Relaxed surfaces of MgBaI4 (I41/a)

Miller indices refer to the conventional cell with roughly a = 7.7 Å, c = 17.1 Å. A slab's termination, or an adsorbate's site, needn't be the most stable one. Unless it was free, the lattice is the bulk crystal's, which may come from another functional.

A (001) slab (4 Ba, 16 I and 4 Mg atoms), relaxed in r2SCAN+rVV10:
24
Lattice="7.7102 0 0 0 7.7102 0 0 0 31.3233" pbc="T T F"
I 2.462 0.009 7.831
I 5.248 3.846 7.831
Mg 3.855 5.783 9.173
Ba 0 1.928 9.429
I 1.899 4.515 10.694
I 5.812 7.05 10.694
I 1.871 0.674 12.155
I 5.839 3.181 12.155
Ba 0 5.783 13.516
Mg 3.855 1.928 13.581
I 2.605 3.935 14.969
I 5.105 7.63 14.969
I 6.46 3.935 16.354
I 1.25 7.63 16.354
Mg 0 1.928 17.743
Ba 3.855 5.783 17.807
I 5.727 0.674 19.169
I 1.984 3.181 19.169
I 5.754 4.515 20.63
I 1.957 7.05 20.63
Ba 3.855 1.928 21.895
Mg 0 5.783 22.151
I 6.317 0.009 23.492
I 1.393 3.846 23.492

A (112) slab (6 Ba, 24 I and 6 Mg atoms), relaxed in r2SCAN+rVV10:
36
Lattice="10.0588 0 0 0 10.9039 0 0 0 28.7397" pbc="T T F"
I 7.441 10.375 7.843
I 7.273 3.823 8.638
I 3.784 6.377 8.566
I 3.163 1.822 9.215
Mg 4.779 4.096 9.64
Ba 9.493 1.412 9.687
Ba 4.758 9.546 9.654
I 1.107 9.165 9.849
I 0.619 4.552 11.023
Mg 9.921 7.156 11.145
I 7.238 7.435 11.093
I 6.687 0.905 11.695
I 4.669 4.538 12.442
I 0.712 0.943 13.08
I 4.052 9.033 13.122
I 0.186 7.322 13.991
Ba 1.814 4.057 14.302
Mg 6.572 1.227 14.365
Ba 6.484 6.847 14.437
Mg 1.726 9.677 14.375
I 8.112 3.582 14.749
I 4.246 1.871 15.617
I 7.586 9.961 15.659
I 3.629 6.366 16.297
I 1.611 9.999 17.045
I 1.06 3.469 17.646
Mg 8.436 3.748 17.594
I 7.679 6.352 17.716
I 7.19 1.739 18.891
Ba 3.54 1.358 19.086
Mg 3.519 6.808 19.099
Ba 8.864 9.492 19.053
I 5.135 9.081 19.525
I 1.025 7.081 20.101
I 4.514 4.526 20.173
I 0.857 0.529 20.896

A (103) slab (6 Ba, 24 I and 6 Mg atoms), relaxed in r2SCAN+rVV10 with the first 14 atoms held:
36
Lattice="7.7102 0 0 -3.8551 14.3252 0 0 0 29.1398" pbc="T T F"
I 3.92 4.966 12.14
I -0.065 6.886 12.45
I 0.684 11.177 12.836
Mg 1.928 8.729 12.864
I -0.065 2.958 13.608
Ba 5.783 0.011 14.001
I -3.171 11.993 13.953
Ba 5.783 5.617 15.139
I 3.171 7.96 15.187
I 3.92 2.67 15.532
I -0.684 8.776 16.304
Mg -1.928 11.223 16.276
I 0.065 13.066 16.69
I -0.065 0.662 16.999
I -0.47 13.249 7.931
I 4.708 3.163 8.114
I -0.508 9.079 8.708
I 0.852 4.077 9.241
Mg 4.704 0.779 9.34
Ba 5.831 6.15 9.543
Ba -1.927 11.576 10.523
I 3.127 14.137 10.587
I 3.616 8.837 10.717
Mg 1.785 3.322 11.612
I 3.098 0.787 11.737
I 0.757 4.84 17.403
Mg 2.071 2.305 17.527
I 4.094 11.115 18.422
I 4.584 5.816 18.553
Ba 1.927 8.377 18.617
Ba 1.88 13.802 19.597
Mg -0.849 4.849 19.8
I 3.003 1.55 19.899
I 0.508 10.874 20.432
I 6.857 2.465 21.026
I 0.47 6.704 21.209

A (101) slab (4 Ba, 16 I and 4 Mg atoms), relaxed in r2SCAN+rVV10 with the first 10 atoms held:
24
Lattice="7.7102 0 0 -3.8551 9.2908 0 0 0 29.1594" pbc="T T F"
I 0.065 3.391 11.981
I 4.539 6.289 12.48
I 0.684 7.547 13.054
Mg 5.783 4.169 13.703
I 3.79 2.359 14.244
I 0.065 0.533 14.915
Mg 1.928 8.014 15.457
I -0.684 4.636 16.105
I 3.171 5.894 16.679
I -0.065 8.792 17.178
I 0.168 3.9 7.786
I -0.785 7.754 9.18
Mg 6.405 2.596 9.57
I 3.168 9.236 9.715
I 3.722 2.88 9.89
Ba 1.859 5.971 10.097
Ba 2.067 0.274 11.826
Ba 1.788 2.618 17.334
Ba -1.859 6.212 19.063
I 0.133 0.013 19.27
I 4.542 2.947 19.445
Mg 5.16 0.296 19.589
I 0.785 4.429 19.98
I -0.168 8.283 21.373

A (123) slab (8 Ba, 32 I and 8 Mg atoms), relaxed in r2SCAN+rVV10 with the first 20 atoms held:
48
Lattice="10.0588 0 0 -2.955 16.9854 0 0 0 28.7631" pbc="T T F"
I 0.677 11.862 12.039
I 6.659 6.125 12.112
Ba 3.112 5.791 12.543
I 4.02 9.166 12.86
I 4.278 16.777 12.961
Ba 8.141 3.166 13.279
I 4.593 2.832 13.71
I -2.438 14.081 13.782
Mg 3.112 0.541 14.014
I 8.096 9.652 14.259
I 0.202 5.791 14.504
Mg 5.186 14.902 14.749
I 0.677 1.362 14.981
I 3.704 12.611 15.053
Ba 0.157 12.277 15.485
I 1.065 15.651 15.802
I 4.278 6.278 15.903
Ba 5.186 9.652 16.22
I 7.621 3.581 16.724
I 1.639 9.318 16.651
I 3.589 1.417 7.796
I 0.791 14.078 8.336
I 6.725 16.385 9
Ba 3.055 16.432 9.481
Mg 1.719 1.055 9.632
I 7.284 10.116 9.992
I 6.838 2.605 10.18
Ba -1.871 13.42 10.274
I 4.589 13.307 10.542
I 0.688 7.569 10.789
I 1.047 3.234 11.153
I 0.134 16.357 11.55
Mg 8.343 8.36 11.788
Mg 3.353 11.708 12.3
Mg 4.945 3.735 16.463
Mg -0.046 7.084 16.975
I 5.209 16.072 17.213
I 7.251 12.21 17.61
I 7.61 7.874 17.974
I 3.708 2.136 18.221
Ba 0.11 2.023 18.489
I 1.459 12.838 18.583
I 1.014 5.327 18.771
Mg 6.579 14.389 19.131
Ba 2.288 15.997 19.282
I -1.382 16.043 19.763
I 7.507 1.365 20.427
I 4.709 14.027 20.967

A (105) slab (8 Ba, 32 I and 8 Mg atoms), relaxed in r2SCAN+rVV10 with the first 20 atoms held:
48
Lattice="7.7102 0 0 -3.8551 21.0476 0 0 0 28.416" pbc="T T F"
I 0.065 6.645 12.019
I 0.065 2.559 12.301
Ba 1.928 9.607 12.273
I 0.684 16.089 12.493
I -0.684 11.884 12.827
I 3.79 4.367 13.018
Ba -1.928 18.366 13.047
I 3.79 0.281 13.3
Mg 5.783 6.077 13.821
I 3.171 12.44 14.093
I 4.539 8.472 14.323
Mg 1.928 14.835 14.595
I 3.92 20.631 15.116
Ba 1.928 2.546 15.369
I 3.92 16.545 15.398
I 0.684 9.028 15.589
I -0.684 4.823 15.923
Ba -1.928 11.305 16.143
I -0.065 18.353 16.115
I -0.065 14.267 16.397
I -0.367 5.317 7.978
I -0.095 13.914 8.747
I 4.58 2.003 9.232
I 0.04 9.693 9.252
Ba 1.835 16.653 9.443
Mg -1.22 7.374 9.526
I -0.733 18.696 9.717
I 3.771 7.282 9.931
I 3.699 11.536 9.907
Ba 2.119 4.215 10.036
Mg -1.909 13.068 10.622
I 3.227 19.581 10.909
I 4.511 15.479 11.319
Mg 5.7 0.848 11.422
Mg 2.01 20.064 16.994
I 3.199 5.433 17.097
I 4.483 1.331 17.507
Mg 1.909 7.844 17.794
Ba -2.119 16.697 18.38
I 4.012 9.376 18.509
I 3.939 13.63 18.485
I 0.733 2.216 18.699
Mg 1.22 13.538 18.89
Ba 5.875 4.259 18.973
I -0.04 11.219 19.164
I 3.13 18.909 19.184
I 0.095 6.998 19.669
I 0.367 15.596 20.438

A (211) slab (8 Ba, 32 I and 8 Mg atoms), relaxed in r2SCAN+rVV10 with the first 20 atoms held:
48
Lattice="10.0588 0 0 1.1939 14.7868 0 0 0 29.5237" pbc="T T F"
I 3.472 1.366 12.718
Mg 1.037 2.632 12.65
I 6.974 3.923 12.691
I 10.261 9.456 12.994
I 0.992 5.331 13.151
I 7.781 13.421 13.428
I 4.278 10.863 13.454
Mg 10.216 12.155 13.495
Ba 8.141 6.891 14.34
I 9.614 1.486 14.657
I 4.593 7.032 14.867
Ba 6.067 1.627 15.184
Mg 5.186 11.15 16.029
I 7.621 9.883 16.096
I 1.065 12.441 16.07
I 3.157 3.187 16.373
I 5.141 13.849 16.53
I 7.233 4.594 16.832
I 0.677 7.152 16.806
Mg 3.112 5.886 16.873
I 3.644 14.314 7.992
Ba 10.544 14.391 8.881
I 10.646 7.396 9.248
I 3.737 10.233 9.354
I 8.39 11.588 9.437
I 6.122 0.852 9.473
I 3.804 4.871 9.712
I 10.118 2.621 10.133
Mg 9.013 9.105 10.402
Ba 5.215 12.907 10.685
Mg 5.145 2.952 10.931
I 6.771 7.869 11.328
Ba 3.226 7.774 11.57
I 1.795 13.438 11.776
I 3.548 9.867 17.748
Ba 0.923 0.744 17.954
I 7.436 0.649 18.196
Mg 9.063 5.566 18.593
Ba 10.187 10.398 18.839
Mg 6.389 14.199 19.121
I 4.089 5.897 19.391
I 0.345 3.646 19.812
I 8.086 7.666 20.05
I 7.012 11.717 20.087
I 1.606 13.072 20.17
I 3.562 1.122 20.275
Ba 4.857 8.914 20.643
I 1.698 8.991 21.532

A (121) slab (8 Ba, 32 I and 8 Mg atoms), relaxed in r2SCAN+rVV10 with the first 24 atoms held:
48
Lattice="10.0588 0 0 -1.1939 14.7868 0 0 0 30.1588" pbc="T T F"
Mg 3.395 12.036 12.123
I 3.035 5.896 12.196
Ba 2.515 2.513 12.968
I -0.726 11.067 12.978
I 9.664 0.562 13.172
I 6.062 2.977 13.255
I 6.951 7.312 13.526
I 3.35 9.727 13.608
Ba 0.44 7.777 13.812
I 2.487 14.009 13.802
I -0.08 4.394 14.585
Mg 8.425 13.041 14.657
Mg 7.544 3.518 15.502
I 5.99 12.165 15.574
Ba 5.47 8.782 16.346
I 3.423 2.549 16.357
I 2.56 6.831 16.55
I 9.017 9.246 16.633
I -0.152 13.582 16.904
I 7.499 1.209 16.987
I 6.636 5.491 17.18
Ba 3.395 14.046 17.191
Mg 2.515 4.523 18.036
I 2.875 10.663 17.963
I 8.366 13.959 8.288
Mg 1.751 0.097 9.572
I 6.778 4.79 9.609
I 5.231 8.917 9.73
I 4.203 1.295 9.915
I 0.67 2.713 9.941
Ba 8.171 10.656 9.859
I 1.601 12.238 9.914
I -0.095 7.954 10.399
Ba 7.581 1.544 10.517
Mg 5.56 6.628 11.217
I 5.794 12.891 11.222
I 0.116 3.667 18.937
Mg 0.35 9.931 18.942
Ba 9.582 0.228 19.642
I 6.005 8.604 19.759
I 2.9 0.476 20.244
I 4.309 4.32 20.245
I 5.24 13.846 20.218
Ba 7.798 5.903 20.3
I 0.679 7.641 20.429
I -0.868 11.768 20.549
Mg 5.353 1.675 20.586
I 7.603 2.6 21.871

A (100) slab (6 Ba, 24 I and 6 Mg atoms), relaxed in r2SCAN+rVV10 with the first 16 atoms held:
36
Lattice="7.7102 0 0 0 16.9064 0 0 0 27.2357" pbc="T T F"
I 4.539 0.692 11.626
I 0.684 16.215 11.626
I 7.026 7.762 11.755
I 3.171 9.145 11.755
I 0.065 3.535 12.374
I 3.92 13.371 12.374
Mg 5.783 2.113 13.618
Ba 1.928 6.34 13.618
Ba 5.783 10.567 13.618
Mg 1.928 14.793 13.618
I 3.79 3.535 14.861
I 7.645 13.371 14.861
I 4.539 7.762 15.481
I 0.684 9.145 15.481
I 7.026 0.692 15.61
I 3.171 16.215 15.61
I 6.724 0.977 8.035
I 2.869 15.93 8.035
I 0.261 4.956 8.423
I 4.116 11.951 8.423
Ba 1.918 1.893 9.444
Ba 5.773 15.013 9.444
Mg 6.44 5.359 10.549
Mg 2.585 11.547 10.549
I 3.765 4.896 10.828
I 7.62 12.01 10.828
I 0.09 4.896 16.408
I 3.945 12.01 16.408
Mg 5.125 5.359 16.687
Mg 1.27 11.547 16.687
Ba 1.938 1.893 17.791
Ba 5.793 15.013 17.791
I 3.594 4.956 18.812
I 7.45 11.951 18.812
I 4.841 0.977 19.201
I 0.986 15.93 19.201

A (110) slab (4 Ba, 16 I and 4 Mg atoms), relaxed in r2SCAN+rVV10 with the first 12 atoms held:
24
Lattice="10.0588 0 0 -4.1489 9.1633 0 0 0 25.0368" pbc="T T F"
I 0.486 7.275 10.626
I 4.562 5.797 10.718
Ba 7.544 0 11.155
Mg 0.44 4.582 11.155
I 1.033 0.326 11.593
I 8.064 3.429 11.685
I 4.95 1.152 13.352
I 1.922 4.256 13.444
Mg 2.515 0 13.881
Ba 5.47 4.582 13.881
I 4.303 7.948 14.319
I -1.68 6.47 14.411
I -2.184 5.732 7.682
I 4.846 9.12 8.076
Ba 2.231 0.021 8.534
I 5.358 1.827 8.943
I 1.412 3.45 8.902
Mg 6.4 4.318 9.385
Mg 6.614 0.264 15.652
I 1.543 1.132 16.135
I 7.656 2.754 16.094
Ba 0.724 4.561 16.502
I 4.018 4.625 16.961
I 0.99 8.013 17.355
